Relaxed structures: Co3Zn2B2

In Co3Zn2B2, the spins of the Co atoms were started parallel, alternating in sign from one plane of Co to the next, or absent. Indices refer to the conventional cell of the ordered crystal (Cmmm). The atoms, the lattice and the sizes of the moments relaxed in each state.

Co3Zn2B2 (Cmmm), spins ferromagnetic, relaxed in PBEsol:
{"group": "Cmmm", "cell": {"a": 2.952, "b": 16.75, "c": 2.708}, "sites": [["B", "4j", 0, 0.2793, 0.5], ["Co", "2a", 0, 0, 0], ["Co", "4i", 0, 0.1855, 0], ["Zn", "4j", 0, 0.4141, 0.5]]}

Co3Zn2B2 (Cmmm), spins alternating (001) planes, relaxed in PBEsol:
{"group": "Cmmm", "cell": {"a": 2.97, "b": 16.466, "c": 2.732}, "sites": [["B", "4j", 0, 0.2794, 0.5], ["Co", "2a", 0, 0, 0], ["Co", "4i", 0, 0.1852, 0], ["Zn", "4j", 0, 0.415, 0.5]]}

Co3Zn2B2 (Cmmm), spins alternating (100) planes, relaxed in PBEsol:
{"group": "Cmmm", "cell": {"a": 2.954, "b": 16.726, "c": 2.711}, "sites": [["B", "4j", 0, 0.2793, 0.5], ["Co", "2a", 0, 0, 0], ["Co", "4i", 0, 0.1856, 0], ["Zn", "4j", 0, 0.4141, 0.5]]}

Co3Zn2B2 (Cmmm), spins alternating (100) planes, relaxed in HSE06:
{"group": "Cmmm", "cell": {"a": 2.862, "b": 18.122, "c": 2.771}, "sites": [["B", "4j", 0, 0.2784, 0.5], ["Co", "2a", 0, 0, 0], ["Co", "4i", 0, 0.1878, 0], ["Zn", "4j", 0, 0.4082, 0.5]]}

Co3Zn2B2 (Cmmm), no spin, relaxed in PBEsol:
{"group": "Cmmm", "cell": {"a": 2.941, "b": 16.541, "c": 2.742}, "sites": [["B", "4j", 0, 0.2794, 0.5], ["Co", "2a", 0, 0, 0], ["Co", "4i", 0, 0.1854, 0], ["Zn", "4j", 0, 0.415, 0.5]]}

Co3Zn2B2 (Cmmm), no spin, relaxed in HSE06:
{"group": "Cmmm", "cell": {"a": 2.98, "b": 16.351, "c": 2.76}, "sites": [["B", "4j", 0, 0.2787, 0.5], ["Co", "2a", 0, 0, 0], ["Co", "4i", 0, 0.1864, 0], ["Zn", "4j", 0, 0.4153, 0.5]]}

Co3Zn2B2 (Cmmm), no spin, relaxed in HISS:
{"group": "Cmmm", "cell": {"a": 2.994, "b": 16.134, "c": 2.739}, "sites": [["B", "4j", 0, 0.2783, 0.5], ["Co", "2a", 0, 0, 0], ["Co", "4i", 0, 0.1864, 0], ["Zn", "4j", 0, 0.415, 0.5]]}
